Relaxed structures: AlCa on amorphous HfSiO4

The learned potential PET-MAD made the oxide and the electrode by melting and quenching. DFT then relaxed the atoms toward forces of 0.1 eV/Å.

A periodic stack of oxide and electrode (Al20Ca20Hf19O76Si19), relaxed in r2SCAN:
154
Lattice="10.5 0 0 0 10.5 0 0 0 25.3629" pbc="T T T"
Si 9.695 7.011 0.05
O 6.58 1.134 0.072
Hf 6.122 3.226 0.134
Si 4.699 5.584 0.082
Si 2.24 7.303 0.076
O 9.377 8.619 0.406
O 9.47 1.187 0.505
O 4.246 0.405 0.724
O 6.242 9.146 0.688
O 5.741 6.598 0.752
Si 5.772 0.141 1.114
O 4.391 4.337 1.111
O 2.276 8.603 1.062
Hf 2.35 0.182 1.166
O 2.481 6.275 1.536
O 9.338 6.38 1.532
O 0.488 4.066 1.706
Si 5.97 7.873 1.695
Hf 2.418 4.017 1.942
O 6.93 4.008 1.916
Si 9.615 1.077 2.092
O 2.583 2.071 2.434
O 0.584 0.45 2.451
O 7.25 7.748 2.648
O 4.679 8.255 2.592
O 8.593 10.402 2.585
O 5.94 0.376 2.714
Hf 9.352 4.561 2.662
Hf 9.048 8.448 2.661
O 9.224 2.42 2.923
Hf 2.616 7.707 2.988
O 2.905 9.777 3.311
Si 6.323 4.326 3.43
O 0.661 8.185 3.45
O 5.508 5.752 3.575
O 2.406 4.435 3.823
Hf 1.888 0.963 4.083
O 5.628 3.024 4.068
O 10.264 5.502 4.131
O 7.762 4.545 4.221
Hf 4.873 9.935 4.157
Ca 7.49 1.578 4.257
O 3.398 6.886 4.633
O 9.075 8.732 4.644
Si 5 6.692 4.851
O 3.651 0.895 5.039
Si 0.15 8.682 4.988
O 5.483 8.245 5.153
O 1.375 2.464 5.339
Si 2.179 3.901 5.328
O 0.841 10.107 5.373
O 6.031 0.392 5.533
Si 0.028 5.855 5.705
O 3.612 3.717 6.044
O 0.474 7.421 5.956
Hf 4.967 2.141 6.13
O 5.566 5.837 6.134
O 1.32 4.977 6.209
O 6.904 2.954 6.455
Hf 7.339 4.878 6.452
O 9.199 5.521 6.54
Ca 5.77 9.325 7.4
Ca 1.192 0.976 7.515
Ca 3.993 5.104 7.825
Ca 7.257 2.517 8.766
Al 4.174 1.796 8.886
Al 8.196 9.666 9.291
Al 3.123 9.889 9.442
Ca 7.609 6.502 9.666
Ca 0.488 8.394 9.835
Al 4.041 7.459 9.883
Ca 1.186 4.606 10.822
Ca 9.431 1.311 11.204
Ca 5.685 0.105 11.413
Ca 5.144 4.316 11.395
Al 8.507 4.207 11.718
Al 8.125 8.636 11.848
Al 5.611 7.392 11.953
Ca 2.318 1.27 12.069
Al 9.848 6.631 12.338
Ca 2.525 7.593 12.794
Al 10.496 9.509 12.824
Al 7.328 2.645 13.525
Al 7.458 5.978 13.479
Al 8.026 0.021 13.652
Al 2.911 4.319 13.699
Al 4.72 2.375 13.815
Al 4.851 6.086 14.124
Al 6.095 8.736 14.126
Al 3.997 10.33 14.155
Ca 10.186 4.141 14.324
Al 1.553 9.712 14.888
Al 9.955 0.934 15.114
Ca 9.32 8.112 15.266
Ca 2.276 2.01 15.994
Al 6.6 6.95 15.991
Ca 6.419 0.555 16.092
Ca 5.765 4.091 16.314
Ca 3.797 8.283 16.63
Ca 9.225 2.632 17.913
Si 4.333 1.916 18.008
O 2.705 2.116 18.492
O 5.027 3.411 18.487
O 3.806 8.76 19.062
O 5.046 1.02 19.325
O 7.678 2.777 19.669
O 2.324 6.491 19.82
O 10.424 2.235 20.026
Si 3.603 7.47 19.995
O 4.969 6.614 20.099
Hf 1.9 2.123 20.335
Hf 5.743 2.83 20.271
O 2.234 0.227 20.714
Hf 4.113 10.217 20.677
O 8.58 0.07 20.955
O 2.126 4.071 21.004
Si 1.729 5.627 21.088
Hf 8.768 2.021 21.154
O 3.982 2.185 21.285
O 7.191 5.776 21.3
O 0.196 5.988 21.335
Si 5.638 6.002 21.449
O 6.092 9.716 21.396
O 5.066 4.454 21.512
O 3.397 8.229 21.465
O 8.397 8.055 21.724
Si 7.681 9.475 21.715
O 6.674 1.893 21.935
Hf 8.907 6.184 22.173
O 8.893 3.945 22.306
O 2.682 5.964 22.413
O 5.1 6.91 22.714
O 1.873 2.172 22.794
Hf 3.724 3.567 22.809
O 4.07 10.433 22.81
Si 3.502 7.314 22.919
Hf 5.847 0.694 23.254
O 9.099 1.644 23.277
O 0.253 9.881 23.449
O 7.555 9.921 23.365
Hf 2.111 10.479 23.605
Si 9.056 3.21 23.749
O 2.603 8.323 23.881
O 4.87 2.334 23.96
O 8.88 6.454 24.141
Si 1.403 2.829 24.244
O 0.004 3.594 24.336
O 5.377 4.73 24.253
O 2.569 3.888 24.547
Hf 9.219 10.332 24.467
O 3.539 6.483 24.722
O 7.877 3.55 24.764
O 0.754 6.838 25.013
O 1.572 1.478 25.114

A periodic stack of oxide and electrode (Al20Ca20Hf19O76Si19), relaxed in r2SCAN:
154
Lattice="10.5 0 0 0 10.5 0 0 0 25.5979" pbc="T T T"
Hf 1.059 9.298 0.054
O 1.442 3.191 0.196
O 4.638 2.124 0.293
Si 8.309 8.802 0.336
O 7.881 10.37 0.537
O 4.938 7.566 0.606
O 0.36 0.472 0.7
Hf 7.293 4.153 0.722
O 2.914 0.186 0.973
Hf 10.348 4.594 1.004
O 2.301 8.036 1.273
Hf 1.441 1.795 1.634
O 7.052 2.184 1.571
O 8.126 8.042 1.732
Si 7.24 0.589 1.824
Hf 4.283 9 1.785
O 8.52 5.233 1.951
O 0.269 6.418 2.092
O 5.681 0.137 2.199
O 0.038 3.054 2.426
O 5.707 4.296 2.352
Hf 5.057 2.361 2.464
Si 1.407 7.475 2.517
O 3.08 2.513 2.716
O 0.554 8.82 2.99
O 8.184 0.375 3.131
Hf 8.909 6.897 3.171
O 4.725 7.657 3.266
O 3.028 9.587 3.407
O 0.998 0.857 3.569
O 2.161 6.938 3.817
Hf 5.43 5.681 3.87
Si 1.479 9.849 3.936
O 7.263 6.521 4.179
Hf 10.036 2.312 4.295
O 5.054 2.008 4.439
O 8.224 3.095 4.367
O 3.608 4.895 4.363
O 8.696 8.612 4.519
Si 8.346 10.2 4.615
O 10.012 5.87 4.767
Hf 3.157 2.93 4.902
O 1.081 3.374 5.017
Hf 3.578 8.175 5.038
Hf 1.687 5.503 5.332
O 9.411 0.655 5.355
O 6.112 4.438 5.446
O 1.638 9.348 5.444
O 6.944 10.036 5.479
Si 7.412 3.492 5.721
O 5.253 7.031 5.658
Hf 7.049 7.931 5.869
O 4.343 9.668 6.042
Hf 5.316 0.901 6.294
Si 9.433 5.665 6.323
O 2.704 6.883 6.41
O 3.312 1.727 6.461
O 6.999 2.179 6.594
O 8.57 4.307 6.574
O 8.52 6.923 6.738
Ca 4.611 5.353 7.095
O 0.39 5.479 7.066
Ca 2.438 10.35 7.369
Ca 1.69 3.249 7.833
Ca 8.365 1.057 8.277
Ca 1.649 6.859 8.47
Al 5.12 0.527 9.237
Al 0.926 0.917 9.949
Al 3.537 4.89 10.037
Ca 5.559 7.822 10.084
Al 2.89 9.612 10.444
Al 3.237 2.176 10.553
Ca 6.447 3.078 10.99
Al 7.271 10.342 11.213
Al 9.358 1.395 11.426
Ca 0.655 4.165 11.351
Al 2.591 7.012 11.363
Ca 10.061 8.684 11.555
Al 4.746 0.431 11.893
Al 3.942 8.595 12.864
Ca 3.998 4.893 13.247
Al 9.471 5.845 13.401
Ca 1.685 0.863 13.515
Al 9.169 2.995 13.52
Al 7.171 4.707 13.677
Ca 6.947 8.061 13.699
Al 8.982 0.152 13.829
Ca 6.233 1.508 14.435
Ca 1.564 7.355 14.534
Al 0.773 4.237 14.68
Al 4.234 9.296 15.407
Al 10.333 9.493 15.851
Al 7.831 9.87 16.305
Ca 8.833 6.464 16.389
Ca 9.543 2.051 16.5
Ca 2.942 3.202 16.655
Al 6.102 8.03 16.889
Al 2.188 9.895 16.866
Ca 5.35 0.293 18.032
Ca 3.427 7.01 18.024
O 2.735 4.775 18.212
O 0.1 4.52 18.566
O 8.414 6.058 18.746
Ca 0.076 9.256 19.033
O 8.202 3.438 19.09
Si 9.169 4.734 19.325
Si 1.572 4.753 19.299
Hf 7.185 7.5 19.641
O 5.798 2.257 19.711
O 8.4 9.198 19.806
O 1.623 6.279 19.969
Si 7.303 2.62 20.2
O 6.038 10.18 20.194
O 1.744 3.637 20.446
O 8.163 1.261 20.509
Si 7.586 10.254 20.734
O 5.541 7.075 20.81
O 9.585 4.811 20.875
O 1.594 8.596 21.132
Hf 4.85 1.095 21.204
O 8.376 7.075 21.247
Si 1.696 6.996 21.454
O 7.22 3.497 21.57
O 1.338 1.374 21.814
Si 2.021 2.838 21.825
Si 9.327 6.01 21.945
O 3.698 2.815 21.986
O 3.189 6.588 22.079
Si 4.843 6.574 22.174
Hf 2.35 10.201 22.166
O 0.359 6.539 22.298
O 4.355 9.708 22.272
O 7.537 9.797 22.285
O 5.532 5.121 22.593
Si 7.038 4.416 22.886
O 5.7 1.255 23.051
O 1.413 3.694 23.077
O 8.37 5.32 23.108
Hf 5.923 9.744 23.445
O 5.294 7.465 23.532
Hf 4.613 2.962 23.864
O 3.216 1.316 24.04
O 1.918 9.443 23.975
O 6.599 3.531 24.201
O 3.43 4.398 24.53
Si 1.822 4.247 24.553
O 7.122 8.342 24.854
O 0.911 5.46 25.094
Si 5.952 7.165 25.056
O 9.759 8.556 25.314
O 4.914 10.009 25.252
Si 3.884 0.747 25.38
O 6.621 5.781 25.373
O 9.008 3.724 25.54
